Relaxed surfaces of OsZnPt10Ni4 (P4/mmm)

Miller indices refer to the conventional cell with roughly a = 5.5 Å, c = 7.5 Å. A slab's termination, or an adsorbate's site, needn't be the most stable one. Unless it was free, the lattice is the bulk crystal's, which may come from another functional.

A (101) slab (12 Ni, 3 Os, 30 Pt and 3 Zn atoms, net moment 16 μB), relaxed in r2SCAN with the first 16 atoms held:
48
Lattice="5.4811 0 0 0 9.2536 0 0 0 25.5563" pbc="T T F"
Pt 1.364 7.981 11.606
Pt 4.117 7.981 11.606
Pt 0 1.137 11.669
Zn 2.741 1.137 11.669
Pt 1.364 3.547 11.732
Pt 4.117 3.547 11.732
Ni 0 5.764 11.669
Ni 2.741 5.764 11.669
Pt 1.364 6.365 13.804
Pt 4.117 6.365 13.804
Ni 0 4.141 13.877
Ni 2.741 4.141 13.877
Os 0 8.768 13.877
Pt 2.741 8.768 13.877
Pt 1.364 1.916 13.95
Pt 4.117 1.916 13.95
Pt 1.35 1.99 7.23
Pt 4.131 1.99 7.23
Pt 0 4.366 7.235
Zn 2.741 4.382 7.199
Ni 0 8.962 7.243
Pt 1.37 6.792 7.327
Pt 4.111 6.792 7.327
Ni 2.741 8.969 7.306
Pt 1.366 0.36 9.419
Pt 4.115 0.36 9.419
Os 0 2.759 9.422
Ni 0 7.371 9.447
Ni 2.741 7.365 9.434
Pt 2.741 2.756 9.492
Pt 1.361 5.136 9.549
Pt 4.12 5.136 9.549
Pt 1.382 4.756 15.991
Pt 4.099 4.756 15.991
Pt 1.366 0.292 16.126
Pt 4.115 0.292 16.126
Ni 0 2.527 16.149
Ni 2.741 2.524 16.103
Zn 2.741 7.136 16.136
Pt 0 7.155 16.06
Pt 1.359 3.149 18.245
Pt 4.122 3.149 18.245
Os 0 5.54 18.163
Ni 0 0.92 18.274
Ni 2.741 0.928 18.259
Pt 1.382 7.877 18.335
Pt 4.099 7.877 18.335
Pt 2.741 5.528 18.364

A (100) slab (8 Ni, 2 Os, 20 Pt and 2 Zn atoms, net moment 12.8 μB), relaxed in r2SCAN with the first 12 atoms held:
32
Lattice="5.4811 0 0 0 7.4557 0 0 0 25.3422" pbc="T T F"
Pt 1.364 1.979 11.295
Pt 4.117 1.979 11.295
Pt 1.364 5.477 11.295
Pt 4.117 5.477 11.295
Pt 0 0 12.671
Zn 2.741 0 12.671
Ni 0 3.728 12.671
Ni 2.741 3.728 12.671
Pt 1.364 1.979 14.048
Pt 4.117 1.979 14.048
Pt 1.364 5.477 14.048
Pt 4.117 5.477 14.048
Pt 0 0 7.301
Zn 2.741 0 7.339
Pt 1.36 1.972 8.567
Pt 4.121 1.972 8.567
Pt 1.36 5.484 8.567
Pt 4.121 5.484 8.567
Os 0 0 9.883
Ni 0 3.728 9.854
Ni 2.741 3.728 9.895
Pt 2.741 0 9.988
Os 0 0 15.433
Ni 2.741 3.728 15.381
Pt 2.741 0 15.476
Ni 0 3.728 15.517
Pt 1.355 1.896 16.787
Pt 4.126 1.896 16.787
Pt 1.355 5.56 16.787
Pt 4.126 5.56 16.787
Ni 0 3.728 17.858
Ni 2.741 3.728 17.897

A (201) slab (16 Ni, 4 Os, 40 Pt and 4 Zn atoms, net moment 25.9 μB), relaxed in r2SCAN with the first 24 atoms held:
64
Lattice="5.4811 0 0 0 15.8869 0 0 0 23.9923" pbc="T T F"
Pt 1.364 8.384 10.439
Pt 4.117 8.384 10.439
Pt 1.364 0.437 10.451
Pt 4.117 0.437 10.451
Pt 0 6.052 11.048
Zn 2.741 6.052 11.048
Os 0 13.996 11.048
Pt 2.741 13.996 11.048
Pt 1.364 11.668 11.646
Pt 4.117 11.668 11.646
Pt 1.364 3.72 11.658
Pt 4.117 3.72 11.658
Ni 0 1.608 12.335
Ni 2.741 1.608 12.335
Ni 0 9.551 12.335
Ni 2.741 9.551 12.335
Pt 1.364 7.435 13.023
Pt 4.117 7.435 13.023
Pt 1.364 15.382 13.011
Pt 4.117 15.382 13.011
Os 0 5.107 13.621
Pt 2.741 5.107 13.621
Pt 0 13.05 13.621
Zn 2.741 13.05 13.621
Ni 0 3.348 7.404
Ni 2.741 3.374 7.45
Ni 0 11.365 7.394
Ni 2.741 11.351 7.422
Pt 1.374 1.312 7.882
Pt 4.107 1.312 7.882
Pt 1.357 9.278 7.862
Pt 4.124 9.278 7.862
Pt 2.741 7.025 8.39
Pt 0 14.936 8.447
Zn 2.741 14.916 8.362
Os 0 7.055 8.585
Pt 1.356 4.813 8.97
Pt 4.125 4.813 8.97
Pt 1.372 12.714 9.054
Pt 4.109 12.714 9.054
Ni 0 2.589 9.726
Ni 2.741 2.596 9.704
Ni 0 10.523 9.712
Ni 2.741 10.524 9.75
Pt 1.361 2.781 14.165
Pt 4.121 2.781 14.165
Pt 1.376 10.702 14.185
Pt 4.105 10.702 14.185
Ni 0 0.606 14.932
Ni 2.741 8.554 14.927
Ni 2.741 0.625 14.951
Ni 0 8.544 15.027
Pt 1.35 6.399 15.577
Pt 4.131 6.399 15.577
Pt 1.366 14.355 15.614
Pt 4.115 14.355 15.614
Os 0 12.093 16.066
Pt 0 4.192 16.231
Pt 2.741 12.166 16.239
Zn 2.741 4.216 16.309
Pt 1.385 1.927 16.676
Pt 4.096 1.927 16.676
Pt 1.359 9.884 16.719
Pt 4.122 9.884 16.719

A (102) slab (16 Ni, 4 Os, 40 Pt and 4 Zn atoms, net moment 21.4 μB), relaxed in r2SCAN with the first 24 atoms held:
64
Lattice="5.4811 0 0 0 13.2574 0 0 0 26.0376" pbc="T T F"
Pt 1.364 10.677 10.945
Pt 4.117 10.677 10.945
Pt 1.364 4.178 11.134
Pt 4.117 4.178 11.134
Ni 0 6.289 11.814
Ni 2.741 6.289 11.814
Os 0 12.918 11.814
Pt 2.741 12.918 11.814
Pt 1.364 8.401 12.493
Pt 4.117 8.401 12.493
Pt 1.364 1.901 12.683
Pt 4.117 1.901 12.683
Ni 0 4.023 13.355
Ni 2.741 4.023 13.355
Pt 0 10.652 13.355
Zn 2.741 10.652 13.355
Pt 1.364 6.145 14.027
Pt 4.117 6.145 14.027
Pt 1.364 12.903 14.217
Pt 4.117 12.903 14.217
Ni 0 1.757 14.896
Ni 2.741 1.757 14.896
Os 0 8.386 14.896
Pt 2.741 8.386 14.896
Pt 0 6.39 7.291
Zn 2.741 6.6 7.283
Ni 2.741 0.012 7.356
Ni 0 0.053 7.37
Pt 1.386 2.105 7.932
Pt 4.095 2.105 7.932
Pt 1.363 8.732 8.085
Pt 4.118 8.732 8.085
Pt 2.741 4.313 8.478
Ni 0 10.795 8.609
Os 0 4.214 8.738
Ni 2.741 10.784 8.668
Pt 1.363 12.883 9.415
Pt 4.118 12.883 9.415
Pt 1.375 6.406 9.621
Pt 4.106 6.406 9.621
Pt 0 1.922 10.288
Zn 2.741 1.955 10.264
Ni 0 8.557 10.281
Ni 2.741 8.568 10.252
Pt 1.375 3.847 15.533
Pt 4.107 3.847 15.533
Pt 1.362 10.608 15.715
Pt 4.119 10.608 15.715
Zn 2.741 6.124 16.406
Pt 0 6.171 16.386
Ni 0 12.819 16.419
Ni 2.741 12.819 16.422
Pt 1.352 1.705 17.272
Pt 4.129 1.705 17.272
Pt 1.362 8.414 17.344
Pt 4.119 8.414 17.344
Os 0 3.932 17.841
Ni 2.741 10.523 17.933
Ni 0 10.537 17.983
Pt 2.741 3.845 18.058
Pt 1.376 12.576 18.529
Pt 4.105 12.576 18.529
Pt 1.386 6.035 18.666
Pt 4.095 6.035 18.666
